Relaxed surfaces of LaP2 (Cc)

Miller indices refer to the conventional cell with roughly a = 12.5 Å, b = 13.9 Å, c = 8.8 Å, beta = 134.7°. A slab's termination, or an adsorbate's site, needn't be the most stable one. Unless it was free, the lattice is the bulk crystal's, which may come from another functional.

A (010) slab with OH added as an adsorbate (1 H, 16 La, 1 O and 32 P atoms, net moment 1 μB), relaxed in RPBE with the first 34 atoms held:
50
Lattice="8.9321 0 0 -0.0257 9.0181 0 0 0 28.8175" pbc="T T F"
P 7.464 2.85 6.524
La 6.2 5.394 6.915
La 4.459 8.992 7.092
P 8.834 4.207 7.571
P 1.561 7.544 7.637
P 3.5 6.398 7.667
P 5.598 2.72 7.944
P 7.093 8.036 7.951
P 2.041 0.652 8.247
La 2.759 3.556 8.835
La 8.208 1.579 9.189
P 5.767 4.218 9.61
P 5.859 8.608 9.734
La 8.272 6.1 9.936
La 2.85 7.918 10.444
P 7.078 3.527 11.266
P 1.837 5.097 11.314
P 1.436 2.895 11.352
P 5.779 7.104 11.359
P 3.426 1.855 11.467
P 0.02 8.719 11.481
La 6.183 0.922 12.55
La 4.452 4.489 12.619
P 7.687 7.344 12.656
La -0.014 4.489 13.698
P 3.221 7.344 13.661
La 1.717 0.922 13.768
P 4.486 8.719 14.836
P 7.892 1.855 14.85
P 5.902 2.895 14.965
P 6.303 5.097 15.003
P 1.313 7.104 14.959
P 2.611 3.527 15.051
La 7.316 7.918 15.873
La 3.779 6.051 16.387
P 1.401 8.616 16.577
P 1.325 4.201 16.782
La 3.742 1.598 17.161
La 7.256 3.479 17.492
P 6.521 0.584 18.286
P 2.694 8.027 18.282
P 7.983 6.331 18.406
P 1.168 2.733 18.475
P 6.101 7.462 18.63
P 4.406 4.225 18.771
La 0.172 8.835 19.387
La 1.782 5.48 19.623
P 3.057 2.863 19.835
O 0.965 7.263 21.113
H 1.379 7.525 21.95

A (010) slab with CO added as an adsorbate (1 C, 16 La, 1 O and 32 P atoms), relaxed in RPBE with the first 34 atoms held:
50
Lattice="8.9321 0 0 -0.0257 9.0181 0 0 0 28.8175" pbc="T T F"
P 7.464 2.85 6.524
La 6.2 5.394 6.915
La 4.459 8.992 7.092
P 8.834 4.207 7.571
P 1.561 7.544 7.637
P 3.5 6.398 7.667
P 5.598 2.72 7.944
P 7.093 8.036 7.951
P 2.041 0.652 8.247
La 2.759 3.556 8.835
La 8.208 1.579 9.189
P 5.767 4.218 9.61
P 5.859 8.608 9.734
La 8.272 6.1 9.936
La 2.85 7.918 10.444
P 7.078 3.527 11.266
P 1.837 5.097 11.314
P 1.436 2.895 11.352
P 5.779 7.104 11.359
P 3.426 1.855 11.467
P 0.02 8.719 11.481
La 6.183 0.922 12.55
La 4.452 4.489 12.619
P 7.687 7.344 12.656
La -0.014 4.489 13.698
P 3.221 7.344 13.661
La 1.717 0.922 13.768
P 4.486 8.719 14.836
P 7.892 1.855 14.85
P 5.902 2.895 14.965
P 6.303 5.097 15.003
P 1.313 7.104 14.959
P 2.611 3.527 15.051
La 7.316 7.918 15.873
La 3.746 6.046 16.354
P 1.419 8.601 16.577
P 1.3 4.241 16.724
La 3.751 1.563 17.148
La 7.215 3.557 17.504
P 6.531 0.615 18.109
P 2.681 7.993 18.32
P 1.139 2.782 18.4
P 7.961 6.449 18.406
P 4.373 4.23 18.738
La 0.133 0.024 19.284
P 6.347 7.731 19.273
La 1.749 5.432 19.511
P 3.017 2.853 19.781
C 8.676 7.106 20.932
O 8.689 6.208 21.703

A (010) slab with CO added as an adsorbate (1 C, 16 La, 1 O and 32 P atoms), relaxed in RPBE with the first 34 atoms held:
50
Lattice="8.9321 0 0 -0.0257 9.0181 0 0 0 28.8175" pbc="T T F"
P 7.464 2.85 6.524
La 6.2 5.394 6.915
La 4.459 8.992 7.092
P 8.834 4.207 7.571
P 1.561 7.544 7.637
P 3.5 6.398 7.667
P 5.598 2.72 7.944
P 7.093 8.036 7.951
P 2.041 0.652 8.247
La 2.759 3.556 8.835
La 8.208 1.579 9.189
P 5.767 4.218 9.61
P 5.859 8.608 9.734
La 8.272 6.1 9.936
La 2.85 7.918 10.444
P 7.078 3.527 11.266
P 1.837 5.097 11.314
P 1.436 2.895 11.352
P 5.779 7.104 11.359
P 3.426 1.855 11.467
P 0.02 8.719 11.481
La 6.183 0.922 12.55
La 4.452 4.489 12.619
P 7.687 7.344 12.656
La -0.014 4.489 13.698
P 3.221 7.344 13.661
La 1.717 0.922 13.768
P 4.486 8.719 14.836
P 7.892 1.855 14.85
P 5.902 2.895 14.965
P 6.303 5.097 15.003
P 1.313 7.104 14.959
P 2.611 3.527 15.051
La 7.316 7.918 15.873
La 3.81 6.068 16.388
P 1.409 8.576 16.598
P 1.437 4.192 16.902
La 3.794 1.583 17.112
La 7.344 3.397 17.449
P 6.595 0.652 18.124
P 2.682 8.021 18.345
P 7.635 6.3 18.518
P 1.364 2.764 18.63
P 4.637 4.143 18.65
P 5.838 7.631 18.635
La 0.136 8.916 19.31
C 8.878 6.192 19.744
P 3.399 2.758 19.82
La 2.259 5.401 19.851
O 0.239 6.956 20.783

A (010) slab (16 La and 32 P atoms), relaxed in RPBE with the first 34 atoms held:
48
Lattice="8.9321 0 0 -0.0257 9.0181 0 0 0 28.8175" pbc="T T F"
P 7.464 2.85 6.524
La 6.2 5.394 6.915
La 4.459 8.992 7.092
P 8.834 4.207 7.571
P 1.561 7.544 7.637
P 3.5 6.398 7.667
P 5.598 2.72 7.944
P 7.093 8.036 7.951
P 2.041 0.652 8.247
La 2.759 3.556 8.835
La 8.208 1.579 9.189
P 5.767 4.218 9.61
P 5.859 8.608 9.734
La 8.272 6.1 9.936
La 2.85 7.918 10.444
P 7.078 3.527 11.266
P 1.837 5.097 11.314
P 1.436 2.895 11.352
P 5.779 7.104 11.359
P 3.426 1.855 11.467
P 0.02 8.719 11.481
La 6.183 0.922 12.55
La 4.452 4.489 12.619
P 7.687 7.344 12.656
La -0.014 4.489 13.698
P 3.221 7.344 13.661
La 1.717 0.922 13.768
P 4.486 8.719 14.836
P 7.892 1.855 14.85
P 5.902 2.895 14.965
P 6.303 5.097 15.003
P 1.313 7.104 14.959
P 2.611 3.527 15.051
La 7.316 7.918 15.873
La 3.803 6.1 16.381
P 1.395 8.607 16.584
P 1.3 4.22 16.707
La 3.746 1.579 17.129
La 7.222 3.559 17.487
P 6.516 0.654 18.069
P 1.135 2.722 18.375
P 2.627 8.038 18.368
P 4.366 4.213 18.742
P 7.962 6.398 18.664
P 6.031 7.55 18.685
La -0.004 8.992 19.227
La 1.733 5.398 19.4
P 2.999 2.853 19.794
